Relaxed structures from a DFT study of these cases:
- tetrakis(dimethylamido)hafnium adsorbed on a full inhibitor layer of dichlorodimethylsilane (bound by SiMe2Cl2 + H* → SiC2H6Cl* + HCl; 2.6 per nm²) on amorphous Si3N4 with 4.3 NH2 and 4.3 NH per nm²
- the reaction N-H* + Hf(NMe2)4 → N-Hf(NMe2)3* + HNMe2 (Hf(NMe2)4 = tetrakis(dimethylamido)hafnium) at a full inhibitor layer of dichlorodimethylsilane (bound by SiMe2Cl2 + H* → SiC2H6Cl* + HCl; 2.6 per nm²) on amorphous Si3N4 with 4.3 NH2 and 4.3 NH per nm²
- the reaction N-[C2H6ClSi]* + Hf(NMe2)4 → N-Hf(NMe2)3* + [C2H6ClSi]NMe2 (Hf(NMe2)4 = tetrakis(dimethylamido)hafnium) at a full inhibitor layer of dichlorodimethylsilane (bound by SiMe2Cl2 + H* → SiC2H6Cl* + HCl; 2.6 per nm²) on amorphous Si3N4 with 4.3 NH2 and 4.3 NH per nm²
- tetrakis(dimethylamido)hafnium adsorbed on a full inhibitor layer of dichlorodimethylsilane (bound by SiMe2Cl2 + H* → SiC2H6Cl* + HCl; 2.6 per nm²), less one molecule per cell, on amorphous Si3N4 with 4.3 NH2 and 4.3 NH per nm²
- the reaction N-H* + Hf(NMe2)4 → N-Hf(NMe2)3* + HNMe2 (Hf(NMe2)4 = tetrakis(dimethylamido)hafnium) at a full inhibitor layer of dichlorodimethylsilane (bound by SiMe2Cl2 + H* → SiC2H6Cl* + HCl; 2.6 per nm²), less one molecule per cell, on amorphous Si3N4 with 4.3 NH2 and 4.3 NH per nm²
- the reaction N-[C2H6ClSi]* + Hf(NMe2)4 → N-Hf(NMe2)3* + [C2H6ClSi]NMe2 (Hf(NMe2)4 = tetrakis(dimethylamido)hafnium) at a full inhibitor layer of dichlorodimethylsilane (bound by SiMe2Cl2 + H* → SiC2H6Cl* + HCl; 2.6 per nm²), less one molecule per cell, on amorphous Si3N4 with 4.3 NH2 and 4.3 NH per nm²

They can include metastable forms and reference structures, such as a clean host or a free molecule. Learned potentials proposed many of the starting structures, and made any amorphous part.

A slab (C12Cl2H62HfN50Si33), relaxed in r2SCAN+rVV10 with the first 39 atoms held:
160
Lattice="10.7284 0 0 0.5929 10.8538 0 0 0 30" pbc="T T F"
H 2.188 4.547 6
H 5.754 2.33 6.18
H 10.494 4.261 6.169
H 3.997 7.335 6.398
H 6.981 8.052 6.417
H 3.483 2.948 6.589
H 6.258 10.457 6.727
H 5.228 4.859 6.786
Si 1.007 4.577 6.898
H 1.956 8.568 7.009
H 10.335 1.802 7.178
N 3.734 6.919 7.282
Si 5.192 1.868 7.478
N 3.711 2.662 7.536
N 8.811 6.255 7.483
H 2.967 10.382 7.474
N 5.474 0.144 7.553
H 8.732 0.884 7.606
H 11.187 8.916 7.608
N 0.959 6.191 7.706
Si 7.428 7.49 7.714
N 8.138 0.096 7.828
Si 4.791 5.75 7.882
Si 2.231 7.385 7.867
N 10.335 8.554 8.019
N 1.193 3.546 8.275
Si 10.277 6.88 8.401
N 3.258 10.443 8.433
Si 10.619 2.415 8.501
N 6.178 6.616 8.522
Si 6.697 0.455 8.707
N 6.376 2.136 8.839
Si 2.889 3.427 8.774
Si 9.291 9.658 8.783
Si 8.696 4.95 8.914
N 7.897 8.588 8.904
N 9.094 3.269 8.985
N 3.942 4.813 9.137
N 2.371 7.853 9.543
Si 2.255 0.795 9.616
N 0.537 1.146 9.563
Si 3.479 9.262 9.636
Si 7.499 3.029 9.843
N 9.793 5.966 9.785
N 7.275 4.746 9.894
N 3.061 2.265 10.005
N 4.979 8.631 9.992
Si 6.63 8.927 10.025
Si 6.418 6.203 10.219
N 7.099 10.535 10.347
N 9.649 10.539 10.302
Si 3.931 5.076 10.823
N 3.416 10.564 10.808
Si 10.53 0.279 10.903
Si 1.995 7.053 11.098
N 6.972 7.626 11.149
N 5.006 6.276 11.233
N 2.317 5.327 11.295
Si 10.037 5.74 11.441
N 7.791 2.455 11.459
Si 8.433 10.321 11.489
Si 3.643 2.436 11.63
N 4.648 3.764 11.581
Si 4.752 7.949 11.624
N 0.975 9.67 11.566
N 0.403 7.034 11.731
N 10.533 4.118 11.829
N 3.053 8.009 12.122
N 4.725 1.251 12.253
N 10.479 1.35 12.29
Si 9.44 2.772 12.291
N 8.996 8.843 12.296
Si 4.334 10.701 12.283
H 5.151 3.957 12.441
Si 1.449 4.245 12.405
Si 10.655 8.557 12.35
Si 6.446 1.744 12.52
N 8.709 6.017 12.495
N 2.239 2.701 12.631
Si 7.94 7.519 12.557
N 5.184 9.266 12.688
Si 2.133 9.363 12.818
N 7.268 0.279 12.876
H 6.11 9.426 13.06
H 8.602 5.333 13.241
Si 1.251 1.425 13.339
N 2.895 10.822 13.317
H 5.048 5.484 13.73
H 7.718 0.092 13.763
N 6.242 2.866 13.788
N 0.861 8.72 13.841
N 9.029 3.257 13.898
N 1.42 4.897 14.021
H 6.977 3.487 14.1
H 0.912 5.773 14.1
H 3.967 6.843 14.069
N 7.235 7.772 14.109
H 2.365 5.089 14.338
H 9.863 3.539 14.409
H 8.588 2.551 14.474
H 5.507 2.739 14.46
C 4.718 6.178 14.502
H 7.741 8.54 14.549
N 0.821 1.778 14.944
H 3.539 2.597 15.144
H 0.075 1.119 15.191
H 9.517 6.775 15.204
Si 6.155 7.072 15.24
H 4.262 5.6 15.307
H 3.242 0.261 15.439
H 4.968 0.694 15.395
Si 11.158 8.597 15.468
Cl 9.584 10.018 15.809
C 10.282 7.033 15.939
C 4.029 0.807 15.955
H 5.081 9.129 15.964
N 3.643 2.222 16.09
H 10.936 6.168 16.052
H 2.739 8.528 16.228
H 9.057 1.706 16.326
Cl 7.127 5.557 16.306
H 2.329 5.847 16.263
H 5.699 2.712 16.437
C 5.682 8.369 16.468
H 8.096 3.171 16.596
C 1.841 9.052 16.569
H 2.038 10.128 16.556
H 4.543 4.037 16.7
Hf 1.266 2.688 16.837
C 4.698 2.968 16.799
H 4.179 0.387 16.947
H 9.77 7.175 16.893
H 6.566 8.853 16.891
C 8.864 2.517 17.028
N 10.074 3.246 17.34
C 2.517 5.675 17.323
H 5.095 7.953 17.289
H 3.584 5.893 17.52
H 1.652 8.758 17.602
N 2.149 4.346 17.723
H 8.419 2.06 17.928
H 4.661 2.726 17.861
H 1.945 6.433 17.882
H 8.926 4.853 18.107
N 1.371 1.174 18.225
H 10.047 0.682 18.254
C 9.778 4.219 18.381
H 3.433 1.364 18.637
H 10.635 4.865 18.56
H 3.387 10.577 18.836
C 0.215 0.57 18.859
C 2.56 0.794 18.955
H 0.962 10.347 19.018
C 2.415 4.21 19.148
H 9.515 3.722 19.329
H 3.491 4.298 19.373
H 2.063 3.252 19.534
H 1.905 4.999 19.723
H 10.747 1.012 19.849
H 2.439 0.975 20.036

A slab (C10Cl2H55HfN49Si33), relaxed in r2SCAN+rVV10 with the first 39 atoms held:
150
Lattice="10.7284 0 0 0.5929 10.8538 0 0 0 30" pbc="T T F"
H 2.188 4.547 6
H 5.754 2.33 6.18
H 10.494 4.261 6.169
H 3.997 7.335 6.398
H 6.981 8.052 6.417
H 3.483 2.948 6.589
H 6.258 10.457 6.727
H 5.228 4.859 6.786
Si 1.007 4.577 6.898
H 1.956 8.568 7.009
H 10.335 1.802 7.178
N 3.734 6.919 7.282
Si 5.192 1.868 7.478
N 3.711 2.662 7.536
N 8.811 6.255 7.483
H 2.967 10.382 7.474
N 5.474 0.144 7.553
H 8.732 0.884 7.606
H 11.187 8.916 7.608
N 0.959 6.191 7.706
Si 7.428 7.49 7.714
N 8.138 0.096 7.828
Si 4.791 5.75 7.882
Si 2.231 7.385 7.867
N 10.335 8.554 8.019
N 1.193 3.546 8.275
Si 10.277 6.88 8.401
N 3.258 10.443 8.433
Si 10.619 2.415 8.501
N 6.178 6.616 8.522
Si 6.697 0.455 8.707
N 6.376 2.136 8.839
Si 2.889 3.427 8.774
Si 9.291 9.658 8.783
Si 8.696 4.95 8.914
N 7.897 8.588 8.904
N 9.094 3.269 8.985
N 3.942 4.813 9.137
N 2.371 7.853 9.543
N 0.546 1.143 9.548
Si 2.261 0.794 9.61
Si 3.481 9.263 9.637
Si 7.491 3.033 9.846
N 9.8 5.963 9.794
N 7.276 4.751 9.894
N 3.086 2.254 9.982
N 4.98 8.635 9.999
Si 6.631 8.929 10.027
Si 6.419 6.209 10.223
N 7.099 10.536 10.34
N 9.648 10.541 10.29
Si 3.935 5.082 10.824
N 3.413 10.564 10.811
Si 10.531 0.272 10.878
Si 1.994 7.07 11.111
N 5.002 6.287 11.228
N 6.976 7.632 11.156
N 2.326 5.344 11.328
N 7.775 2.468 11.466
Si 10.035 5.749 11.458
Si 8.432 10.331 11.481
Si 3.667 2.439 11.596
N 4.669 3.77 11.57
Si 4.752 7.957 11.636
N 0.979 9.668 11.556
N 0.407 7.039 11.765
N 10.528 4.13 11.883
N 3.052 8.018 12.14
N 4.728 1.251 12.232
N 10.472 1.352 12.243
Si 9.417 2.759 12.292
N 9.003 8.857 12.285
Si 4.334 10.711 12.288
Si 1.459 4.238 12.398
Si 10.658 8.573 12.366
Si 6.434 1.749 12.538
H 5.111 3.966 12.464
N 8.7 6.021 12.503
N 2.247 2.709 12.55
Si 7.951 7.534 12.563
N 5.184 9.276 12.695
Si 2.135 9.388 12.819
N 7.259 0.281 12.865
H 6.107 9.441 13.071
Si 1.255 1.451 13.254
H 8.612 5.353 13.267
N 2.891 10.85 13.321
H 5.389 5.518 13.64
H 7.732 0.112 13.745
N 6.2 2.82 13.843
N 8.983 3.189 13.907
N 0.857 8.779 13.862
N 1.512 4.865 14.084
H 4.221 6.754 14.119
N 7.291 7.796 14.129
H 6.893 3.472 14.178
H 2.402 5.352 14.202
H 0.81 5.594 14.216
H 8.469 2.486 14.427
H 9.846 3.318 14.433
H 5.443 2.669 14.491
C 4.977 6.057 14.494
H 7.699 8.643 14.516
N 0.832 2.017 14.776
H 4.505 5.338 15.17
H 0.236 1.35 15.263
H 3.711 1.656 15.335
Si 6.368 6.95 15.304
H 9.434 7.223 15.417
Si 11.138 8.961 15.484
H 2.13 6.665 15.737
Cl 9.593 10.451 15.653
C 10.213 7.494 16.132
Hf 1.64 3.415 16.179
Cl 7.49 5.399 16.167
H 10.826 6.608 16.294
H 5.29 8.922 16.283
H 2.007 10.666 16.286
H 3.777 0.298 16.444
C 3.795 1.398 16.4
H 2.69 9.046 16.405
H 3.661 6.956 16.549
C 1.776 9.628 16.539
C 2.707 6.419 16.63
C 6.003 8.176 16.646
H 4.787 1.726 16.758
H 9.725 2.054 16.766
N 2.898 4.998 16.794
H 6.924 8.7 16.918
H 9.716 7.725 17.077
N 2.714 1.988 17.155
N 10.824 3.731 17.44
H 8.75 3.316 17.524
H 2.183 6.869 17.491
H 5.598 7.717 17.548
C 9.716 2.797 17.563
H 4.833 5.324 17.601
H 1.496 9.588 17.594
C 3.887 4.816 17.848
H 4.105 3.763 18.007
C 2.709 1.559 18.532
H 9.76 2.256 18.52
C 10.767 4.713 18.507
H 9.838 5.299 18.455
H 0.884 5.397 18.452
H 2.611 0.465 18.613
H 3.543 5.243 18.805
H 3.639 1.833 19.058
H 1.875 2.017 19.068
H 10.789 4.224 19.493

A slab (C4Cl2H38N46Si33), relaxed in r2SCAN+rVV10 with the first 39 atoms held:
123
Lattice="10.7284 0 0 0.5929 10.8538 0 0 0 25" pbc="T T F"
H 2.188 4.547 6
H 5.754 2.33 6.18
H 10.494 4.261 6.169
H 3.997 7.335 6.398
H 6.981 8.052 6.418
H 3.483 2.948 6.589
H 6.258 10.457 6.727
H 5.228 4.859 6.786
Si 1.007 4.577 6.898
H 1.956 8.568 7.009
H 10.335 1.802 7.179
N 3.734 6.919 7.282
Si 5.192 1.868 7.478
N 3.711 2.662 7.536
N 8.811 6.255 7.483
H 2.967 10.382 7.474
N 5.474 0.144 7.553
H 8.732 0.884 7.606
H 11.187 8.916 7.608
N 0.959 6.191 7.706
Si 7.428 7.49 7.714
N 8.138 0.096 7.828
Si 4.791 5.75 7.882
Si 2.231 7.385 7.867
N 10.335 8.554 8.019
N 1.193 3.546 8.275
Si 10.277 6.88 8.401
N 3.258 10.443 8.433
Si 10.619 2.415 8.501
N 6.178 6.616 8.522
Si 6.697 0.455 8.707
N 6.376 2.136 8.839
Si 2.889 3.427 8.774
Si 9.291 9.658 8.783
Si 8.696 4.95 8.914
N 7.897 8.588 8.904
N 9.094 3.269 8.985
N 3.942 4.813 9.137
N 2.371 7.853 9.543
Si 2.263 0.794 9.616
N 0.542 1.14 9.559
Si 3.487 9.259 9.631
Si 7.494 3.032 9.838
N 9.796 5.963 9.789
N 7.274 4.744 9.89
N 3.077 2.259 9.995
N 4.984 8.629 10.008
Si 6.643 8.918 10.046
Si 6.427 6.203 10.221
N 7.103 10.534 10.347
N 9.644 10.527 10.308
Si 3.922 5.093 10.823
N 3.426 10.558 10.81
Si 10.525 0.267 10.886
Si 1.968 7.059 11.092
N 7.032 7.597 11.124
N 5.012 6.282 11.242
N 2.296 5.341 11.267
N 7.78 2.466 11.457
Si 10.027 5.739 11.452
Si 8.426 10.336 11.506
Si 3.65 2.448 11.619
N 4.638 3.785 11.587
Si 4.71 7.94 11.621
N 0.975 9.67 11.57
N 11.112 7.048 11.747
N 10.52 4.11 11.829
N 3.033 7.994 12.13
N 4.735 1.268 12.241
N 10.474 1.343 12.269
Si 9.427 2.769 12.274
N 8.98 8.864 12.35
Si 4.374 10.707 12.268
Si 1.461 4.266 12.398
Si 10.645 8.572 12.381
Si 6.446 1.766 12.54
H 5.116 3.992 12.458
N 8.705 6.016 12.515
N 2.218 2.697 12.574
Si 7.929 7.52 12.572
N 5.247 9.274 12.607
Si 2.148 9.372 12.806
N 7.356 0.365 12.883
Si 1.261 1.409 13.226
H 8.631 5.348 13.275
N 2.926 10.831 13.314
H 5.762 9.162 13.469
N 6.194 2.862 13.827
H 8.08 10.796 13.79
N 9.01 3.179 13.915
N 1.578 5.002 13.943
H 4.906 5.393 13.946
N 0.883 8.754 13.855
H 1.317 5.975 14.032
N 7.212 7.731 14.139
H 6.943 3.426 14.198
H 4.066 6.903 14.271
H 8.605 2.403 14.432
H 9.863 3.42 14.411
H 5.415 2.734 14.452
H 7.707 8.502 14.586
H 1.292 4.461 14.746
C 4.733 6.156 14.706
N 0.792 1.871 14.823
H 10.762 1.334 15.228
Si 6.318 6.86 15.334
H 1.564 1.875 15.48
H 7.821 4.902 15.538
H 4.197 5.675 15.527
H 9.809 6.808 15.453
Si 0.541 8.798 15.507
Cl 9.696 10.205 15.832
C 10.556 7.207 16.144
H 2.386 10.31 16.112
C 7.297 5.563 16.236
H 0.619 6.46 16.253
H 2.79 8.633 16.46
C 1.987 9.374 16.506
Cl 5.843 8.322 16.746
H 6.635 4.951 16.852
H 8.046 6.01 16.889
H 10.086 7.348 17.118
H 1.715 9.515 17.553

A slab (C12Cl2H62HfN50Si33), relaxed in r2SCAN+rVV10 with the first 39 atoms held:
160
Lattice="10.7284 0 0 0.5929 10.8538 0 0 0 30" pbc="T T F"
H 2.188 4.547 6
H 5.754 2.33 6.18
H 10.494 4.261 6.169
H 3.997 7.335 6.398
H 6.981 8.052 6.417
H 3.483 2.948 6.589
H 6.258 10.457 6.727
H 5.228 4.859 6.786
Si 1.007 4.577 6.898
H 1.956 8.568 7.009
H 10.335 1.802 7.178
N 3.734 6.919 7.282
Si 5.192 1.868 7.478
N 3.711 2.662 7.536
N 8.811 6.255 7.483
H 2.967 10.382 7.474
N 5.474 0.144 7.553
H 8.732 0.884 7.606
H 11.187 8.916 7.608
N 0.959 6.191 7.706
Si 7.428 7.49 7.714
N 8.138 0.096 7.828
Si 4.791 5.75 7.882
Si 2.231 7.385 7.867
N 10.335 8.554 8.019
N 1.193 3.546 8.275
Si 10.277 6.88 8.401
N 3.258 10.443 8.433
Si 10.619 2.415 8.501
N 6.178 6.616 8.522
Si 6.697 0.455 8.707
N 6.376 2.136 8.839
Si 2.889 3.427 8.774
Si 9.291 9.658 8.783
Si 8.696 4.95 8.914
N 7.897 8.588 8.904
N 9.094 3.269 8.985
N 3.942 4.813 9.137
N 2.371 7.853 9.543
N 0.538 1.137 9.548
Si 2.256 0.785 9.61
Si 3.497 9.25 9.623
Si 7.493 3.036 9.828
N 9.777 5.986 9.802
N 7.283 4.751 9.905
N 3.064 2.251 9.984
N 5 8.634 9.984
Si 6.655 8.926 10.062
Si 6.439 6.22 10.241
N 7.108 10.543 10.347
N 9.639 10.524 10.309
Si 3.92 5.093 10.813
N 3.422 10.545 10.805
Si 10.52 0.27 10.87
Si 1.977 7.069 11.097
N 5.008 6.276 11.221
N 6.972 7.645 11.228
N 2.294 5.346 11.266
N 7.787 2.446 11.432
Si 9.988 5.785 11.476
N 0.98 9.672 11.533
Si 8.432 10.338 11.517
Si 3.645 2.45 11.595
N 4.636 3.778 11.556
Si 4.777 7.941 11.607
N 10.481 4.133 11.818
N 0.39 7.062 11.765
N 3.067 8.001 12.113
N 4.737 1.27 12.195
N 10.473 1.355 12.246
Si 4.384 10.712 12.248
Si 9.416 2.772 12.255
H 5.136 3.954 12.423
Si 1.43 4.267 12.359
Si 10.651 8.595 12.384
N 8.984 8.884 12.381
Si 6.447 1.76 12.487
N 2.213 2.715 12.556
N 8.701 6.084 12.584
N 5.23 9.281 12.626
Si 2.178 9.394 12.746
Si 7.895 7.59 12.761
N 7.353 0.378 12.892
Si 1.258 1.42 13.198
N 2.339 0.005 13.291
H 8.61 5.38 13.309
H 5.917 9.194 13.367
N 6.189 2.901 13.729
H 5.608 5.47 13.714
N 0.932 8.819 13.829
H 7.877 10.713 13.76
N 8.991 3.164 13.898
H 3.934 4.941 13.942
N 1.511 4.997 13.921
H 1.139 5.938 13.952
H 6.98 3.409 14.097
H 4.316 6.625 14.083
C 4.705 5.627 14.298
N 7.174 7.748 14.342
H 8.602 2.378 14.412
H 5.509 2.677 14.438
H 9.821 3.454 14.403
H 6.563 6.932 14.408
H 4.964 0.537 14.504
H 1.13 4.442 14.678
N 0.774 1.879 14.797
H 4.887 9.86 15.035
H 10.682 1.393 15.139
C 5.404 10.755 15.384
H 1.514 1.759 15.477
Si 0.643 8.874 15.479
H 3.952 7.955 15.631
H 10.38 6.624 15.742
Cl 9.538 9.914 15.653
H 1.418 6.637 15.795
H 7.113 1.399 15.915
H 4.101 0.452 16.032
H 3.218 3.617 16.028
H 2.714 10.17 15.953
Si 4.914 5.325 16.091
C 0.52 7.152 16.144
N 6.628 10.438 16.066
C 1.806 9.92 16.503
Cl 6.563 4.175 16.561
Hf 7.07 8.502 16.603
C 6.614 0.765 16.662
C 4.062 7.768 16.7
H 0.724 -0.001 16.78
C 3.458 4.384 16.772
H 2.564 5.001 16.88
N 5.214 6.867 16.968
H 5.844 1.389 17.139
H 3.129 7.337 17.078
H 0.496 7.097 17.227
H 4.223 8.712 17.216
H 8.248 5.779 17.296
H 7.347 0.506 17.428
H 2.073 9.414 17.432
H 3.67 3.89 17.72
N 8.643 7.791 17.724
H 5.007 10.665 17.822
C 8.764 6.386 18.037
H 9.805 6.039 18.055
H 10.519 8.63 18.285
C 5.173 6.535 18.425
N 6.378 9.206 18.514
H 4.366 5.828 18.638
C 9.465 8.609 18.592
H 9.112 9.642 18.605
H 6.117 6.097 18.739
C 5.371 10.224 18.745
H 8.345 6.14 19.031
H 4.997 7.444 18.984
H 4.496 9.817 19.287
H 5.164 0.188 19.377
H 9.447 8.241 19.626
H 7.377 7.845 19.795
C 6.761 8.738 19.836
H 7.316 9.513 20.387
H 5.883 8.503 20.461

A slab (C8ClH50HfN49Si32), relaxed in r2SCAN+rVV10 with the first 39 atoms held:
141
Lattice="10.7284 0 0 0.5929 10.8538 0 0 0 30" pbc="T T F"
H 2.188 4.547 6
H 5.754 2.33 6.18
H 10.494 4.261 6.169
H 3.997 7.335 6.398
H 6.981 8.052 6.417
H 3.483 2.948 6.589
H 6.258 10.457 6.727
H 5.228 4.859 6.786
Si 1.007 4.577 6.898
H 1.956 8.568 7.009
H 10.335 1.802 7.178
N 3.734 6.919 7.282
Si 5.192 1.868 7.478
N 3.711 2.662 7.536
N 8.811 6.255 7.483
H 2.967 10.382 7.474
N 5.474 0.144 7.553
H 8.732 0.884 7.606
H 11.187 8.916 7.608
N 0.959 6.191 7.706
Si 7.428 7.49 7.714
N 8.138 0.096 7.828
Si 4.791 5.75 7.882
Si 2.231 7.385 7.867
N 10.335 8.554 8.019
N 1.193 3.546 8.275
Si 10.277 6.88 8.401
N 3.258 10.443 8.433
Si 10.619 2.415 8.501
N 6.178 6.616 8.522
Si 6.697 0.455 8.707
N 6.376 2.136 8.839
Si 2.889 3.427 8.774
Si 9.291 9.658 8.783
Si 8.696 4.95 8.914
N 7.897 8.588 8.904
N 9.094 3.269 8.985
N 3.942 4.813 9.137
N 2.371 7.853 9.543
Si 2.256 0.793 9.613
N 0.535 1.139 9.563
Si 3.483 9.258 9.635
Si 7.491 3.034 9.841
N 9.8 5.963 9.784
N 7.275 4.748 9.893
N 3.077 2.257 9.991
N 4.982 8.63 9.993
Si 6.636 8.926 10.032
Si 6.424 6.209 10.227
N 7.099 10.536 10.347
N 9.639 10.517 10.313
Si 3.919 5.09 10.821
N 3.41 10.56 10.811
Si 10.517 0.265 10.891
Si 1.982 7.066 11.093
N 5.009 6.273 11.246
N 6.979 7.631 11.156
N 2.294 5.342 11.259
Si 10.037 5.741 11.445
N 7.772 2.463 11.461
Si 8.422 10.325 11.51
Si 3.642 2.443 11.617
N 4.628 3.782 11.597
Si 4.76 7.944 11.625
N 0.961 9.669 11.584
N 0.394 7.049 11.74
N 10.522 4.107 11.824
N 3.055 8.008 12.118
N 4.721 1.262 12.246
N 10.452 1.343 12.274
Si 9.417 2.777 12.273
Si 4.344 10.71 12.275
Si 1.463 4.26 12.384
Si 10.636 8.561 12.382
N 8.969 8.855 12.363
Si 6.431 1.765 12.543
H 5.073 4.017 12.478
N 8.714 6.02 12.486
N 2.206 2.685 12.564
Si 7.915 7.512 12.61
N 5.194 9.278 12.667
Si 2.143 9.359 12.809
N 7.315 0.343 12.884
Si 1.242 1.407 13.22
H 8.608 5.34 13.232
H 6.072 9.369 13.155
N 2.894 10.832 13.316
N 6.195 2.848 13.842
H 8.036 10.784 13.797
N 8.995 3.21 13.906
N 1.617 4.994 13.925
N 0.883 8.73 13.86
H 1.383 5.974 14.005
H 6.517 6.704 14.137
N 7.113 7.538 14.119
H 6.904 3.486 14.166
H 8.55 2.466 14.435
H 5.375 2.788 14.424
H 9.843 3.452 14.411
H 4.334 7.687 14.412
H 1.309 4.471 14.732
N 0.773 1.885 14.817
H 4.203 5.971 14.835
H 4.502 0.648 15.16
H 10.72 1.378 15.216
C 4.148 6.997 15.234
H 4.522 9.846 15.3
H 1.538 1.875 15.482
H 10.115 6.437 15.488
H 3.102 7.137 15.546
Si 0.525 8.637 15.499
Cl 9.427 9.744 15.755
C 5.024 10.645 15.848
C 10.82 6.956 16.142
Hf 6.813 8.252 16.08
H 0.993 6.347 16.24
H 1.965 10.494 16.208
H 6.561 1.331 16.35
N 5.068 7.219 16.331
N 6.329 10.235 16.327
C 1.727 9.508 16.606
H 3.769 0.087 16.679
H 2.665 8.956 16.696
H 7.483 5.428 16.81
C 6.365 0.483 17.025
H 10.361 7.053 17.125
H 4.688 5.367 17.298
H 7.313 0.192 17.476
C 4.669 6.453 17.494
N 7.799 7.343 17.609
H 1.301 9.623 17.605
C 7.914 5.903 17.697
H 5.712 0.856 17.83
H 8.959 5.571 17.774
H 3.64 6.703 17.795
H 5.325 6.658 18.339
H 7.382 5.509 18.575
H 8.208 9.089 18.7
C 8.326 8.006 18.779
H 9.399 7.801 18.927
H 7.81 7.681 19.696

A molecule (C4ClH12NSi), relaxed in r2SCAN+rVV10:
19
C4ClH12NSi
Si 0.468 -0.626 -0.283
C -0.57 -1.547 -1.514
H -0.669 -1.004 -2.454
H -0.1 -2.506 -1.74
H -1.57 -1.742 -1.119
C 0.947 -1.667 1.177
H 0.075 -1.905 1.788
H 1.689 -1.177 1.808
H 1.388 -2.602 0.827
Cl 2.264 -0.165 -1.27
C -1.055 1.624 -0.723
N -0.332 0.797 0.228
C 0.206 1.585 1.324
H -1.869 2.151 -0.216
H -0.409 2.379 -1.194
H -1.493 1.012 -1.511
H 0.916 2.348 0.976
H 0.719 0.947 2.043
H -0.606 2.098 1.851
